Relaxed crystal structures

Na3NiO4 (P2/c), relaxed in r2SCAN+U:
{"group": "P2/c", "cell": {"a": 5.533, "b": 6.623, "c": 5.151, "beta": 110.31}, "sites": [["Ni", "2e", 0, 0.1019, 0.25], ["Na", "2e", 0, 0.6296, 0.25], ["Na", "2f", 0.5, 0.345, 0.25], ["Na", "2f", 0.5, 0.8746, 0.25], ["O", "4g", 0.196, 0.0918, 1.0064], ["O", "4g", 0.1937, 0.323, 0.4365]]}

Na3NiO4 (Pmn21), relaxed in r2SCAN+U:
{"group": "Pmn2_1", "cell": {"a": 8.937, "b": 4.706, "c": 4.71}, "sites": [["Ni", "2a", 0, 0.8163, 0], ["Na", "4b", 0.2501, 0.2469, 0.9341], ["Na", "2a", 0.5, 0.7256, 0.9535], ["O", "4b", 0.185, 0.7339, 0.9194], ["O", "2a", 0, 0.1798, 0.9551], ["O", "2a", 0.5, 0.2239, 0.8635]]}

Na3NiO4 (Pmn21), relaxed in r2SCAN+U:
{"group": "Pmn2_1", "cell": {"a": 8.842, "b": 4.84, "c": 4.806}, "sites": [["Ni", "2a", 0, 0.834, 0], ["Na", "4b", 0.2502, 0.2538, 0.9222], ["Na", "2a", 0.5, 0.7136, 0.9442], ["O", "4b", 0.1837, 0.7253, 0.8973], ["O", "2a", 0, 0.198, 0.9405], ["O", "2a", 0.5, 0.2113, 0.8689]]}

Na3Ni4O8 (P2/m), relaxed in r2SCAN+U:
{"group": "P2/m", "cell": {"a": 4.885, "b": 5.893, "c": 5.559, "beta": 106.02}, "sites": [["Ni", "1a", 0, 0, 0], ["Ni", "1b", 0, 0.5, 0], ["Ni", "2j", 0.5, 0.2519, 0], ["Na", "2k", 0, 0.2332, 0.5], ["Na", "1h", 0.5, 0.5, 0.5], ["O", "2m", 0.2591, 0, 0.8112], ["O", "2n", 0.2529, 0.5, 0.8009], ["O", "4o", 0.7706, 0.2654, 0.8184]]}

Na3Ni4O8 (P1), relaxed in r2SCAN+U:
{"group": "P1", "cell": {"a": 5.856, "b": 5.612, "c": 5.552, "alpha": 75.12, "beta": 89.54, "gamma": 61.42}, "sites": [["Na", "1a", 0, 0, 0], ["Na", "1a", 0.5144, -0.0262, 0.0006], ["Na", "1a", 0.4919, 0.4908, -0.0039], ["Ni", "1a", 0.7562, -0.0174, 0.5062], ["Ni", "1a", 0.7562, 0.4844, 0.5025], ["Ni", "1a", 0.2537, -0.0127, 0.4938], ["Ni", "1a", 0.2531, 0.4851, 0.4978], ["O", "1a", 0.1029, 0.769, 0.6804], ["O", "1a", 0.4162, 0.1988, 0.3211], ["O", "1a", 0.3664, 0.7262, 0.3044], ["O", "1a", 0.1449, 0.2402, 0.6859], ["O", "1a", 0.8657, 0.2254, 0.3106], ["O", "1a", 0.8716, 0.7296, 0.3125], ["O", "1a", 0.6359, 0.2449, 0.6975], ["O", "1a", 0.6353, 0.7435, 0.6922]]}

Na3Ni4O8 (P1), relaxed in PBE+U:
{"group": "P1", "cell": {"a": 5.945, "b": 5.819, "c": 5.667, "alpha": 74.85, "beta": 89.69, "gamma": 61.15}, "sites": [["Na", "1a", 0, 0, 0], ["Na", "1a", 0.5186, -0.0343, -0.0003], ["Na", "1a", 0.4862, 0.4865, -0.0033], ["Ni", "1a", 0.7567, -0.021, 0.5065], ["Ni", "1a", 0.7563, 0.4805, 0.5017], ["Ni", "1a", 0.255, -0.0168, 0.4924], ["Ni", "1a", 0.2537, 0.4815, 0.4978], ["O", "1a", 0.1048, 0.7743, 0.6847], ["O", "1a", 0.4171, 0.1872, 0.3156], ["O", "1a", 0.3719, 0.7233, 0.3024], ["O", "1a", 0.1419, 0.2341, 0.6855], ["O", "1a", 0.8648, 0.2204, 0.3105], ["O", "1a", 0.8779, 0.7252, 0.3165], ["O", "1a", 0.6301, 0.2425, 0.6944], ["O", "1a", 0.6355, 0.7406, 0.6908]]}

Na7Ni3O10 (C2/m), relaxed in r2SCAN+U:
{"group": "C2/m", "cell": {"a": 5.238, "b": 14.899, "c": 5.514, "beta": 108.92}, "sites": [["Ni", "2a", 0, 0, 0], ["Ni", "4g", 0, 0.1999, 0], ["Na", "4g", 0, 0.3983, 0], ["Na", "2d", 0, 0.5, 0.5], ["Na", "4h", 0, 0.1093, 0.5], ["Na", "4h", 0, 0.3086, 0.5], ["O", "4i", 0.2071, 0, 0.7819], ["O", "8j", 0.2442, 0.2147, 0.8027], ["O", "8j", 0.3034, 0.4002, 0.8035]]}

Na2Ni3O6 (Cm), relaxed in r2SCAN+U:
{"group": "Cm", "cell": {"a": 15.036, "b": 2.813, "c": 6.188, "beta": 118.87}, "sites": [["Ni", "2a", 0, 0, 0], ["Ni", "2a", 0.3373, 0, 0.0261], ["Ni", "2a", 0.6651, 0, -0.0071], ["Na", "2a", 0.3038, 0, 0.5042], ["Na", "2a", 0.0191, 0, 0.5083], ["O", "2a", 0.8574, 0, 0.846], ["O", "2a", 0.1413, 0, 0.1619], ["O", "2a", 0.1836, 0, 0.818], ["O", "2a", 0.8258, 0, 0.2176], ["O", "2a", 0.501, 0, 0.7986], ["O", "2a", 0.4963, 0, 0.1943]]}
